Relaxed structures from a DFT study of one H2O molecule in amorphous HfSiO4

They can include metastable forms, forms that only their symmetry keeps from distorting, and reference structures, such as a clean host or a free molecule. Many lattices were held, and may come from another functional. Learned potentials proposed many of the starting structures, and made any amorphous part.

A cell of the film with one added H2O (2 H, 18 Hf, 73 O and 18 Si atoms), relaxed in r2SCAN+rVV10:
111
Lattice="11.572 0.3556 0.354 0.3579 11.0321 -0.2844 0.3497 -0.2862 11.2527" pbc="T T T"
Hf 0.699 9.687 -0.078
O 1.327 0.448 0.144
O 10.771 6.229 0.218
Si 7.281 7.114 0.237
O 8.304 11.252 0.231
O 5.403 1.27 0.356
O 10.312 9.394 0.431
Hf 3.497 0.799 0.451
O 5.974 8.001 0.626
Si 6.971 1.53 0.686
O 4.274 9.954 0.797
O 11.502 3.929 0.876
O 2.728 4.36 1.067
Si 9.503 10.672 1.13
O 10.514 0.588 1.534
Si 11.127 5.39 1.577
O 8.024 6.98 1.68
O 1.434 9.281 1.747
Hf 0.418 1.606 1.823
O 2.509 1.764 1.986
O 0.794 5.758 2.001
O 7.122 2.024 2.228
O 7.396 4.583 2.213
H 4.65 9.49 2.249
Si 2.264 5.189 2.343
O 8.849 10.268 2.538
O 9.894 5.37 2.578
Si 8.34 5.781 2.699
O 5.038 3.579 2.763
O 3.31 6.3 2.937
Si 6.637 3.388 2.978
O 4.942 9.284 3.219
Si 0.888 9.765 3.194
O 4.573 0.716 3.405
O 11.387 3.293 3.44
O 0.601 0.38 3.512
Hf 3.675 2.473 3.588
O 2.207 4.195 3.641
H 4.658 8.426 3.623
O 10.997 9.476 3.7
Si 9.501 10.017 4.007
O 8.141 6.064 4.275
Si 4.964 10.649 4.278
O 7.012 3.438 4.545
Si 3.256 6.313 4.577
O 1.617 9.514 4.636
O 8.743 8.793 4.732
Hf 0.483 3.503 4.831
O 2.174 2.203 5.026
O 1.761 6.75 5.049
O 9.173 0.344 5.134
O 4.109 7.663 5.066
O 6.329 10.521 5.122
O 3.689 10.632 5.237
O 4.692 2.556 5.453
O 4.067 5.275 5.56
O 10.83 5.395 5.803
Hf 1.347 0.497 5.884
Hf 8.725 5.414 5.998
O 11.353 2.287 6.197
O 6.718 7.847 6.216
Si 8.24 8.402 6.221
Hf 2.593 8.645 6.251
O 8.801 3.447 6.429
Hf 6.488 3.166 6.458
O 1.541 4.399 6.536
Hf 0.531 6.183 6.642
Si 6.971 10.873 6.576
Hf 9.503 1.504 6.728
Hf 3.258 3.261 6.686
Hf 5.204 6.737 6.715
O 7.252 1.317 6.764
O 9.166 7.215 6.847
O 6.76 5.275 6.91
O 0.608 8.286 6.902
O 8.157 9.844 6.993
O 11.323 11.088 7.015
O 2.152 10.326 7.244
O 2.404 1.647 7.464
O 2.516 6.853 7.489
O 4.342 8.686 7.509
O 5.845 10.869 7.728
O 4.863 3.611 7.772
Si 11.537 9.915 8.143
Si 4.97 9.79 8.54
O 7.295 3.302 8.625
O 4.814 6.254 8.627
O 9.227 1.536 8.703
O 10.352 9.066 8.846
O 11.431 6.104 8.87
Hf 1.762 0.702 9.184
O 0.509 2.194 9.226
Hf 6.051 4.752 9.245
O 0.678 10.214 9.173
Hf 2.817 6.571 9.424
O 3.902 10.653 9.436
Si 8.563 2.747 9.511
O 5.8 8.992 9.683
O 9.63 3.954 9.75
O 2.256 4.631 9.862
Hf 11.506 4.317 10.077
O 1.221 7.688 10.084
Hf 10.583 7.615 10.157
O 3.057 2.095 10.449
O 4.785 4.065 10.507
O 8.689 7.523 10.497
O 7.134 5.534 10.674
Si 3.277 3.663 10.768
O 3.851 7.536 10.786
O 7.935 2.352 10.947
Si 5.148 8.452 11.087

A cell of the film with one added H2O (2 H, 18 Hf, 73 O and 18 Si atoms), relaxed in r2SCAN+rVV10:
111
Lattice="11.572 0.3556 0.354 0.3579 11.0321 -0.2844 0.3497 -0.2862 11.2527" pbc="T T T"
Hf 0.718 9.718 -0.11
O 1.306 0.493 0.083
O 10.764 6.243 0.211
O 8.293 11.198 0.157
Hf 3.491 0.766 0.291
O 5.403 1.24 0.269
Si 7.237 7.133 0.33
O 10.333 9.409 0.425
O 4.069 9.963 0.609
Si 6.96 1.47 0.651
O 6.036 8.164 0.689
O 11.47 3.949 0.863
O 2.714 4.365 1.002
Si 9.507 10.693 1.08
O 10.487 0.644 1.47
Si 11.098 5.41 1.58
O 1.396 9.304 1.713
Hf 0.348 1.649 1.755
O 2.479 1.776 1.82
O 7.933 6.883 1.773
O 0.783 5.777 1.97
O 7.066 1.897 2.21
Si 2.253 5.193 2.288
O 7.408 4.447 2.364
O 8.884 10.334 2.504
O 9.877 5.385 2.587
O 4.995 3.451 2.769
Si 8.307 5.7 2.804
O 3.314 6.253 2.914
Si 6.589 3.226 3.019
Si 0.922 9.825 3.163
O 0.615 0.44 3.449
Hf 3.491 2.401 3.379
O 11.354 3.3 3.414
O 2.152 4.148 3.543
O 4.357 0.634 3.625
O 11.024 9.571 3.756
Si 9.518 10.121 3.979
O 8.144 5.954 4.386
O 6.841 3.116 4.592
Si 3.289 6.278 4.551
O 1.73 9.592 4.562
O 8.706 8.901 4.662
Hf 0.468 3.552 4.801
O 2.226 2.22 5.013
O 1.797 6.741 5.035
O 9.164 0.447 5.108
O 4.171 7.589 5.076
Si 4.586 0.372 5.202
O 6.291 10.585 5.326
O 4.053 5.156 5.488
O 3.651 10.704 5.568
O 4.715 1.964 5.777
O 10.778 5.319 5.825
Hf 1.291 0.507 5.901
O 11.355 2.338 6.155
Hf 8.672 5.534 6.223
Si 8.529 8.432 6.191
Hf 2.657 8.64 6.174
O 7.16 7.558 6.407
Hf 6.493 3.066 6.533
O 8.733 3.514 6.477
O 1.523 4.426 6.521
Hf 5.332 6.742 6.596
O 9.695 7.385 6.633
Hf 9.522 1.572 6.729
Hf 3.191 3.254 6.67
O 0.608 8.336 6.688
Si 7.103 10.838 6.717
O 6.597 5.125 6.751
O 7.376 1.278 6.911
Hf 11.979 6.64 6.93
O 8.31 9.807 7.031
O 11.317 11.149 6.968
O 1.948 10.232 7.306
O 4.464 8.722 7.382
O 2.261 1.665 7.454
O 2.447 6.961 7.516
O 4.811 3.589 7.733
O 6.041 10.827 7.924
Si 11.72 9.958 8.063
O 8.339 5.802 8.468
O 4.825 6.291 8.467
Si 5.002 9.754 8.527
O 9.304 1.6 8.726
O 7.239 3.265 8.705
O 11.401 6.124 8.846
O 10.542 9.029 8.795
H 8.877 5.117 9.033
H 8.389 6.636 9.004
Hf 1.689 0.732 9.193
Hf 6.08 4.845 9.182
O 0.418 2.215 9.251
O 3.876 10.666 9.297
Hf 2.852 6.547 9.391
Si 8.554 2.736 9.545
O 12.182 10.639 9.568
O 9.563 4.034 9.743
O 5.723 8.888 9.681
O 2.164 4.629 9.811
Hf 11.519 4.364 10.066
O 1.274 7.703 10.09
Hf 10.655 7.65 10.165
O 3.045 2.128 10.345
O 4.695 4.204 10.361
O 8.723 7.433 10.543
Si 3.242 3.69 10.692
O 6.965 5.595 10.783
O 3.94 7.327 10.827
O 7.993 2.334 11
Si 5.108 8.412 11.133

A cell of the film with one added H2O (2 H, 18 Hf, 73 O and 18 Si atoms), relaxed in r2SCAN+rVV10:
111
Lattice="11.572 0.3556 0.354 0.3579 11.0321 -0.2844 0.3497 -0.2862 11.2527" pbc="T T T"
Hf 0.743 9.728 -0.129
O 1.345 0.502 0.091
Si 7.368 7.194 0.205
O 8.317 11.233 0.242
Hf 3.543 0.764 0.315
O 5.441 1.283 0.349
O 10.367 9.421 0.389
O 4.167 9.964 0.641
Si 7.009 1.528 0.695
O 6.081 8.091 0.682
O 11.57 3.955 0.832
O 2.786 4.392 1.006
Si 9.547 10.674 1.111
O 10.521 0.638 1.502
Si 11.17 5.419 1.527
O 8.164 6.952 1.6
Hf 0.392 1.654 1.744
O 1.445 9.317 1.695
O 2.522 1.794 1.819
O 0.83 5.785 1.966
O 7.138 2.006 2.245
O 7.414 4.561 2.267
Si 2.305 5.22 2.284
O 9.918 5.318 2.484
O 8.956 10.249 2.537
H 5.593 7.147 2.601
Si 8.373 5.774 2.682
O 5.044 3.522 2.775
O 3.376 6.29 2.878
Si 6.642 3.363 3.006
Si 0.991 9.831 3.154
O 0.675 0.447 3.448
Hf 3.561 2.432 3.351
O 11.419 3.307 3.42
O 6.07 6.852 3.394
O 2.227 4.171 3.539
O 4.423 0.661 3.589
H 6.468 7.66 3.756
O 11.111 9.553 3.785
Si 9.594 10.063 4.02
O 8.363 6.027 4.285
Si 3.414 6.327 4.516
O 6.931 3.366 4.59
O 1.816 9.609 4.552
O 8.831 8.83 4.738
Hf 0.567 3.542 4.785
O 2.313 2.226 4.995
O 1.9 6.734 4.994
O 9.204 0.406 5.123
O 4.201 7.66 5.106
Si 4.669 0.408 5.164
O 6.382 10.635 5.272
O 4.178 5.205 5.465
O 3.743 10.738 5.548
O 4.834 2.01 5.721
O 10.941 5.404 5.787
Hf 1.379 0.512 5.884
Hf 8.854 5.445 6.031
O 11.441 2.341 6.162
O 6.871 7.857 6.229
Si 8.39 8.419 6.242
Hf 2.719 8.655 6.172
O 8.861 3.463 6.421
Hf 6.639 3.143 6.535
O 1.657 4.393 6.51
Hf 0.654 6.232 6.598
Hf 5.331 6.737 6.637
Hf 9.605 1.53 6.736
Hf 3.315 3.224 6.654
O 0.69 8.303 6.701
Si 7.136 10.875 6.7
O 7.418 1.318 6.901
O 6.879 5.284 6.919
O 9.324 7.242 6.861
O 11.4 11.128 6.931
O 8.329 9.84 7.043
O 2.017 10.253 7.296
O 2.404 1.66 7.449
O 2.562 6.895 7.471
O 4.43 8.712 7.466
O 4.95 3.651 7.677
O 6.036 10.845 7.872
Si 11.799 9.964 8.05
O 4.874 6.274 8.538
Si 5.042 9.767 8.541
O 9.367 1.615 8.72
O 7.366 3.328 8.663
O 11.51 6.134 8.816
O 10.599 9.068 8.752
Hf 1.758 0.756 9.194
O 0.519 2.249 9.168
Hf 6.117 4.813 9.214
O 0.671 10.313 9.197
O 3.934 10.68 9.333
Hf 2.905 6.583 9.399
Si 8.647 2.78 9.546
O 5.795 8.921 9.694
O 9.664 4.029 9.791
O 2.309 4.655 9.804
Hf 11.56 4.38 10.03
O 1.337 7.749 10.038
Hf 10.662 7.662 10.089
O 3.09 2.127 10.361
O 4.838 4.067 10.428
O 8.757 7.598 10.436
O 7.15 5.639 10.642
Si 3.326 3.684 10.708
O 3.993 7.342 10.847
O 8.013 2.345 10.969
Si 5.173 8.417 11.131
O 11.211 5.991 11.421

A cell of the film with one added H2O (2 H, 18 Hf, 73 O and 18 Si atoms), relaxed in r2SCAN+rVV10:
111
Lattice="11.572 0.3556 0.354 0.3579 11.0321 -0.2844 0.3497 -0.2862 11.2527" pbc="T T T"
Hf 0.634 9.735 -0.126
O 1.224 0.499 0.082
O 10.784 6.28 0.176
Si 7.211 7.205 0.247
Hf 3.424 0.761 0.292
O 8.195 11.257 0.264
O 5.322 1.28 0.367
O 10.252 9.472 0.367
O 3.994 9.958 0.63
Si 6.884 1.548 0.711
O 5.965 8.146 0.693
O 11.491 4.001 0.877
O 2.677 4.374 1.003
Si 9.447 10.721 1.108
O 10.403 0.695 1.498
Si 10.98 5.503 1.609
Hf 0.251 1.749 1.689
O 7.927 6.92 1.688
O 1.29 9.295 1.712
O 2.392 1.784 1.783
O 0.714 5.647 2.106
H 9.511 7.839 2.223
O 7.019 2.024 2.262
O 7.013 4.63 2.319
O 9.609 4.973 2.266
Si 2.216 5.122 2.327
O 10.346 7.411 2.472
O 8.902 10.243 2.543
Si 8.197 5.65 2.65
O 4.838 3.401 2.853
O 3.297 6.189 2.913
H 10.87 8.023 3.018
Si 6.437 3.323 3.053
Si 0.912 9.895 3.157
O 0.599 0.491 3.42
Hf 3.381 2.283 3.387
O 11.278 3.294 3.463
O 2.14 4.071 3.578
O 4.286 0.544 3.654
O 11.03 9.623 3.865
Si 9.489 10.121 4.057
O 8.213 5.968 4.237
Si 3.313 6.28 4.541
O 1.751 9.639 4.539
O 6.799 3.332 4.619
Hf 0.455 3.52 4.81
O 8.761 8.861 4.76
O 1.813 6.73 5.008
O 9.07 0.467 5.135
O 2.191 2.177 5.056
O 4.152 7.609 5.071
Si 4.566 0.351 5.231
O 6.298 10.611 5.327
O 4.087 5.179 5.504
O 3.649 10.689 5.644
O 4.719 1.96 5.766
O 10.83 5.394 5.784
Hf 1.263 0.495 5.936
Hf 8.731 5.436 6.008
Hf 2.637 8.637 6.144
O 11.334 2.333 6.212
O 6.796 7.837 6.258
Si 8.305 8.418 6.25
O 8.754 3.465 6.429
O 1.558 4.389 6.517
Hf 6.526 3.125 6.569
Hf 0.536 6.225 6.615
O 0.584 8.293 6.649
Hf 3.208 3.205 6.678
Hf 5.241 6.74 6.663
Hf 9.499 1.544 6.782
O 9.245 7.224 6.834
Si 7.048 10.861 6.751
O 6.771 5.271 6.918
O 11.282 11.113 6.942
O 7.318 1.31 6.961
O 8.247 9.827 7.076
O 1.89 10.201 7.314
O 2.276 1.645 7.482
O 2.45 6.909 7.481
O 4.343 8.689 7.452
O 4.845 3.623 7.706
O 5.945 10.824 7.918
Si 11.705 9.932 8.041
Si 4.925 9.747 8.545
O 4.752 6.251 8.551
O 7.281 3.352 8.681
O 10.513 9.015 8.734
O 9.272 1.637 8.763
O 11.427 6.124 8.838
Hf 1.626 0.735 9.212
O 0.389 2.224 9.227
Hf 5.999 4.803 9.24
O 3.808 10.663 9.318
Hf 2.786 6.573 9.407
Si 8.551 2.807 9.583
O 12.109 10.65 9.554
O 5.65 8.895 9.706
O 9.568 4.048 9.843
O 2.221 4.637 9.797
Hf 11.475 4.371 10.09
Hf 10.571 7.648 10.112
O 1.226 7.75 10.057
O 2.976 2.112 10.348
O 4.749 4.016 10.452
O 8.679 7.573 10.537
Si 3.226 3.664 10.713
O 7.009 5.662 10.661
O 3.873 7.31 10.865
O 7.886 2.371 10.994
Si 5.033 8.408 11.153

A cell of the film with one added H2O (2 H, 18 Hf, 73 O and 18 Si atoms), relaxed in r2SCAN+rVV10:
111
Lattice="11.2157 -0.1662 -0.1465 -0.1664 11.2739 -0.4924 -0.1392 -0.4889 11.7162" pbc="T T T"
O 2.574 9.385 -0.393
O -0.017 6.444 -0.118
O 6.971 9.037 -0.125
Si 8.047 10.32 -0.14
Si 9.218 3.039 -0.034
O 8.479 6.777 -0.025
Si 2.209 2.148 0.348
O 7.651 3.385 0.259
O 5.782 5.055 0.307
Hf 6.098 7.199 0.317
O 9.569 10.187 0.348
O 1.068 3.272 0.355
Hf 0.141 4.838 1.02
O 7.539 0.265 1.133
O 4.598 8.027 1.139
O 0.932 8.408 1.086
O 9.871 2.974 1.477
Hf 2.929 9.049 1.544
Si 8.7 6.782 1.581
Hf 10.752 9.444 1.693
O 3.799 10.913 1.817
Hf 5.762 0.673 1.852
O 2.582 1.876 1.936
O 5.749 2.577 1.977
O 9.739 5.616 2.142
O 1.553 5.695 2.082
O 7.166 6.421 2.052
O 9.32 8.112 2.199
O 1.352 10.689 2.204
Hf 6.304 4.396 2.337
Si 2.695 0.564 2.829
O 2.627 7.985 3.184
O 4.802 4.818 3.432
Si 1.803 6.633 3.367
Hf 9.804 2.537 3.504
O 10.403 9.952 3.606
O 6.043 0.312 3.807
O 0.021 1.5 3.805
O 7.73 4.027 3.767
Si 10.276 5.723 3.764
O 10.804 4.24 3.938
O 0.267 7.04 3.875
O 8.453 1.248 4.107
O 2.732 0.802 4.41
O 2.51 5.736 4.505
O 9.28 6.498 4.723
Si 4.054 5.358 4.752
Si 7.06 0.947 4.87
Hf 10.097 8.387 4.927
Hf 0.886 0.11 4.968
O 8.262 9.031 5.137
O 4.904 6.678 5.162
O 0.992 9.465 5.289
Si 7.483 3.714 5.375
O 6.543 2.396 5.462
O 5.62 9.161 5.743
H 3.613 0.599 5.767
O 9.021 3.347 5.886
O 4.011 4.259 5.935
Si 7.134 9.722 6.026
O 7.222 0.032 6.211
O 6.903 4.858 6.331
Si 4.893 7.831 6.266
O 0.825 1.038 6.648
O 3.653 0.353 6.728
O 0.686 6.805 6.683
O 3.403 7.999 6.876
O 10.4 8.651 6.92
Hf 1.433 8.67 7.03
H 4.56 0.45 7.051
O 0.059 4.199 7.216
Si 9.729 3.595 7.359
Si 3.618 4.254 7.499
O 5.75 7.323 7.595
O 7.473 9.404 7.605
Si 0.787 5.575 7.698
O 2.442 5.392 7.849
O 3.128 2.854 7.992
O 8.992 4.845 8.136
O 1.692 10.419 8.099
Hf 2.043 1.194 8.169
O 9.556 2.236 8.212
Hf 6.846 5.568 8.175
O 4.79 5.019 8.343
Hf 9.416 9.105 8.587
O 10.173 -0.332 8.926
Hf 3.732 6.895 9.017
O 8.048 7.137 8.967
O 1.967 8.117 9.004
O 0.219 5.896 9.18
Si 10.296 1.231 9.281
Hf 6.449 8.56 9.314
O 4.496 8.974 9.319
O 3.798 0.616 9.384
O 0.634 1.824 9.422
O 7.174 4.476 9.834
Hf 2.806 10.129 9.788
O 10.397 7.896 9.892
O 7.914 9.908 9.942
Hf 9.535 5.817 9.997
O 5.622 6.752 10.042
O 5.662 2.379 10.236
O 2.805 6.264 10.58
O 9.457 1.338 10.71
Si 4.455 1.388 10.655
Hf 1.098 7.328 10.753
Si 6.43 3.6 10.944
O 9.698 3.895 11.021
O 1.869 0.212 11.368
O 3.378 2.356 11.377
O 4.799 0.107 11.612

A cell of the film with one added H2O (2 H, 18 Hf, 73 O and 18 Si atoms), relaxed in r2SCAN+rVV10:
111
Lattice="11.2157 -0.1662 -0.1465 -0.1664 11.2739 -0.4924 -0.1392 -0.4889 11.7162" pbc="T T T"
O 2.583 9.476 -0.323
Si 9.166 3.049 -0.061
O -0.029 6.496 -0.108
O 6.966 9.099 -0.133
Si 8.11 10.323 -0.127
O 1.122 3.409 0.098
O 8.548 6.907 0.059
Si 2.198 2.231 0.212
O 7.626 3.444 0.309
O 5.76 5.109 0.318
Hf 6.128 7.252 0.35
O 9.557 10.111 0.531
Hf 0.124 4.828 0.93
O 7.598 0.325 1.053
O 4.637 8.101 1.148
O 0.893 8.473 1.096
O 9.929 2.9 1.389
Hf 5.786 0.715 1.748
Si 8.728 6.801 1.67
Hf 2.983 9.106 1.673
O 2.296 1.947 1.821
Hf 10.832 9.458 1.856
O 3.918 -0.113 2.048
O 5.692 2.6 1.952
O 9.718 5.554 2.15
O 7.173 6.445 2.081
O 1.466 5.467 2.176
Hf 6.271 4.418 2.341
O 1.422 10.695 2.256
O 9.361 8.069 2.455
Si 2.663 0.694 2.74
O 2.472 7.797 3.053
Hf 9.836 2.35 3.406
Si 1.72 6.466 3.405
O 4.789 4.818 3.471
O 3.943 9.656 3.593
O 5.983 0.243 3.742
O 7.676 4.022 3.74
H 4.562 10.42 3.695
O -0.058 1.224 3.846
Si 10.224 5.533 3.784
O 10.748 4.049 3.935
O 10.759 9.689 3.882
O 8.361 1.21 3.982
O 0.204 6.851 3.978
O 2.783 1.009 4.302
H 3.348 9.565 4.374
O 2.5 5.682 4.575
O 9.18 6.261 4.747
Si 6.997 0.921 4.801
Si 4.057 5.356 4.801
Hf 9.805 8.202 4.849
Hf 1.168 0.087 5.077
O 8.018 8.879 5.094
O 4.897 6.705 5.164
Si 7.443 3.689 5.342
O 6.502 2.365 5.393
O 1.865 9.68 5.378
O 8.969 3.334 5.863
O 5.486 9.22 5.9
O 4.035 4.278 6.001
Si 7.031 9.722 6.044
O 7.234 -0.002 6.121
O 6.854 4.805 6.337
Si 4.88 7.794 6.332
O 1.019 1.057 6.729
O 0.704 6.821 6.741
O 10.447 8.745 6.711
O 3.415 7.836 7.006
Hf 1.48 8.697 7.016
O 0.006 4.216 7.22
Si 9.669 3.614 7.322
Si 3.605 4.223 7.552
O 5.827 7.301 7.597
O 7.494 9.44 7.597
Si 0.768 5.57 7.733
O 2.41 5.33 7.932
O 3.125 2.796 8
O 9.41 2.243 8.144
O 8.953 4.864 8.118
O 1.731 10.436 8.113
Hf 6.846 5.548 8.167
Hf 1.947 1.239 8.424
O 4.78 4.998 8.404
Hf 9.463 9.126 8.486
O 10.167 -0.291 8.854
O 8.077 7.144 8.959
O 2.006 8.176 9.035
Hf 3.738 6.881 9.069
Si 10.148 1.274 9.227
O 0.175 5.906 9.203
O 3.855 0.625 9.301
Hf 6.504 8.558 9.334
O 4.547 8.962 9.313
O 0.444 1.982 9.42
O 10.442 7.976 9.81
Hf 2.883 10.114 9.791
O 7.22 4.568 9.904
Hf 9.52 5.842 10.008
O 8.065 9.842 9.953
O 5.641 6.774 10.072
O 5.71 2.451 10.191
Si 4.526 1.407 10.558
O 9.293 1.352 10.639
O 2.766 6.313 10.631
Hf 1.092 7.422 10.787
Si 6.428 3.667 10.963
O 9.644 3.911 10.991
O 1.874 0.344 11.127
O 3.457 2.354 11.34
O 4.917 0.119 11.481

A cell of the film with one added H2O (2 H, 18 Hf, 73 O and 18 Si atoms), relaxed in r2SCAN+rVV10:
111
Lattice="11.2157 -0.1662 -0.1465 -0.1664 11.2739 -0.4924 -0.1392 -0.4889 11.7162" pbc="T T T"
O 2.666 9.372 -0.412
O -0.041 6.558 -0.181
O 6.981 9.064 -0.155
O 8.485 6.79 -0.07
Si 8.04 10.365 -0.149
Si 9.156 3.076 0.008
O 7.605 3.52 0.266
O 5.7 5.114 0.286
Hf 6.144 7.208 0.307
O 9.54 10.262 0.407
Si 2.168 1.91 0.563
O 0.94 2.886 0.801
Hf 0.378 4.799 0.755
O 0.924 8.478 1.04
O 7.464 0.304 1.066
O 4.623 7.955 1.141
O 9.709 2.874 1.507
Si 8.777 6.744 1.532
Hf 2.953 8.978 1.536
Hf 10.759 9.495 1.718
Hf 5.716 0.691 1.847
O 5.731 2.602 1.888
O 2.862 1.652 2.033
O 9.823 5.575 2.05
O 1.58 5.677 2.031
O 7.234 6.389 2.007
O 3.912 10.734 1.97
O 9.38 8.09 2.147
Hf 6.343 4.391 2.312
O 1.432 10.612 2.297
Si 2.834 0.397 3.028
O 2.657 7.915 3.17
Si 1.818 6.576 3.343
O 4.844 4.788 3.433
Hf 9.874 2.504 3.473
O 10.407 9.938 3.641
Si 10.302 5.68 3.677
O 6.118 0.392 3.766
O 0.101 1.453 3.779
O 7.73 4.026 3.755
O 0.293 7.004 3.838
O 10.815 4.212 3.96
O 8.533 1.255 4.161
O 2.515 5.657 4.47
O 2.799 0.673 4.592
O 9.29 6.471 4.621
Si 4.066 5.32 4.734
Si 7.113 0.971 4.878
Hf 10.106 8.337 4.899
Hf 0.908 0.122 5.034
O 4.881 6.664 5.142
O 8.265 8.955 5.149
O 1.042 9.454 5.257
Si 7.5 3.736 5.363
O 6.589 2.405 5.487
O 5.621 9.147 5.709
O 9.031 3.403 5.893
O 4.017 4.246 5.94
Si 7.136 9.703 5.995
O 7.275 0.003 6.174
Si 4.891 7.823 6.233
O 6.901 4.883 6.314
O 0.688 6.824 6.614
O 0.81 1.071 6.721
O 3.407 7.988 6.874
O 10.427 8.685 6.897
Hf 1.423 8.695 7.002
O 0.054 4.216 7.259
Si 9.712 3.628 7.36
Si 3.585 4.257 7.489
O 5.735 7.321 7.578
O 7.464 9.412 7.587
Si 0.772 5.62 7.665
O 2.422 5.416 7.837
O 3.044 2.858 7.968
O 1.755 10.484 8.013
O 8.978 4.869 8.149
O 9.505 2.267 8.203
Hf 6.834 5.577 8.155
Hf 1.873 1.285 8.329
O 4.752 5.026 8.345
Hf 9.404 9.165 8.537
O 10.162 -0.27 8.91
Hf 3.756 6.961 8.946
O 8.048 7.154 8.948
O 1.981 8.212 8.981
O 0.192 6.033 9.117
Si 10.17 1.282 9.323
Hf 6.474 8.575 9.308
O 4.523 9.01 9.258
O 3.696 0.701 9.388
O 0.507 1.906 9.58
O 7.113 4.465 9.799
Hf 2.844 10.132 9.764
O 10.387 8.024 9.876
O 7.937 9.93 9.929
Hf 9.539 5.854 9.981
O 5.607 6.784 10.027
O 5.535 2.431 10.309
O 2.769 6.346 10.516
Si 4.361 1.403 10.688
O 9.271 1.374 10.698
H 2.217 5.116 10.735
Hf 1.028 7.483 10.717
Si 6.356 3.655 10.945
H 2.335 3.515 11.03
O 9.744 3.88 11.032
O 1.678 4.252 10.961
O 1.817 0.077 11.421
O 3.21 2.275 11.462
O 4.694 0.083 11.589

A cell of the film with one added H2O (2 H, 18 Hf, 73 O and 18 Si atoms), relaxed in r2SCAN+rVV10:
111
Lattice="11.2157 -0.1662 -0.1465 -0.1664 11.2739 -0.4924 -0.1392 -0.4889 11.7162" pbc="T T T"
O 2.543 9.419 -0.408
O 6.991 9.031 -0.165
Si 8.05 10.333 -0.166
O -0.015 6.425 -0.119
Si 9.194 3.048 0.023
O 8.478 6.755 -0.036
Si 2.241 2.151 0.29
O 7.647 3.466 0.341
O 5.741 5.058 0.288
Hf 6.113 7.191 0.293
O 9.581 10.224 0.291
O 1.11 3.282 0.375
Hf 0.153 4.835 1.041
O 7.522 0.265 1.11
O 4.615 8.035 1.088
O 0.98 8.331 1.077
O 9.878 2.961 1.517
Hf 2.942 9.038 1.528
Si 8.7 6.787 1.574
Hf 10.795 9.423 1.598
Hf 5.744 0.664 1.843
O 2.647 1.803 1.844
O 3.831 10.877 1.845
O 5.717 2.574 1.935
O 7.165 6.406 2.033
O 1.364 10.683 2.025
O 1.57 5.685 2.089
O 9.297 8.148 2.132
O 9.758 5.65 2.153
Hf 6.292 4.381 2.314
Si 2.691 0.526 2.808
O 2.685 7.971 3.175
Si 1.827 6.639 3.366
O 4.81 4.778 3.451
O 10.514 9.947 3.464
Hf 9.793 2.597 3.583
O 6.118 0.35 3.777
O 7.719 3.999 3.755
Si 10.298 5.816 3.78
O 0.31 7.09 3.866
O 0.02 1.595 3.956
O 10.772 4.312 3.981
O 8.53 1.215 4.315
O 2.7 0.759 4.377
O 2.514 5.72 4.504
O 9.299 6.633 4.699
Si 4.048 5.319 4.764
Si 7.035 0.966 4.924
Hf 10.015 8.579 4.894
Hf 0.909 0.183 5.095
O 8.118 9.03 5.053
O 4.902 6.641 5.166
O 0.979 9.511 5.337
Si 7.459 3.74 5.372
O 6.526 2.424 5.481
H 9.416 0.237 5.567
O 5.529 9.162 5.768
O 9.012 3.395 5.871
O 3.991 4.222 5.95
Si 7.046 9.713 6.019
O 10.107 -0.254 6.078
O 7.158 0.033 6.254
O 6.899 4.888 6.329
Si 4.86 7.795 6.265
O 0.702 6.746 6.7
O 1.2 1.142 6.754
O 3.373 7.925 6.888
O 10.376 8.615 6.939
H 10.055 -0.058 7.044
Hf 1.392 8.622 7.027
O 0.04 4.15 7.259
Si 9.692 3.606 7.36
Si 3.627 4.191 7.521
O 5.741 7.303 7.587
O 7.463 9.371 7.577
Si 0.791 5.524 7.719
O 2.438 5.315 7.885
O 3.187 2.791 8.067
O 8.982 4.859 8.143
O 1.732 10.416 8.061
O 9.419 2.23 8.174
Hf 6.843 5.568 8.187
O 4.798 4.988 8.342
Hf 1.988 1.252 8.483
Hf 9.404 9.072 8.595
O 10.089 -0.28 8.826
Hf 3.741 6.862 8.993
O 8.066 7.152 8.962
O 1.972 8.106 8.999
O 0.222 5.875 9.194
O 3.883 0.563 9.325
Si 10.141 1.269 9.3
Hf 6.454 8.553 9.298
O 4.5 8.928 9.308
O 0.444 1.951 9.492
Hf 2.844 10.086 9.749
O 7.184 4.46 9.842
O 10.406 7.897 9.899
O 7.907 9.924 9.91
Hf 9.541 5.799 10.013
O 5.648 6.726 10.013
O 5.741 2.325 10.271
Si 4.503 1.345 10.612
O 2.829 6.262 10.581
O 9.308 1.335 10.726
Hf 1.119 7.304 10.748
Si 6.431 3.602 10.961
O 9.708 3.865 11.037
O 1.861 0.293 11.159
O 3.397 2.344 11.27
O 4.772 0.066 11.596
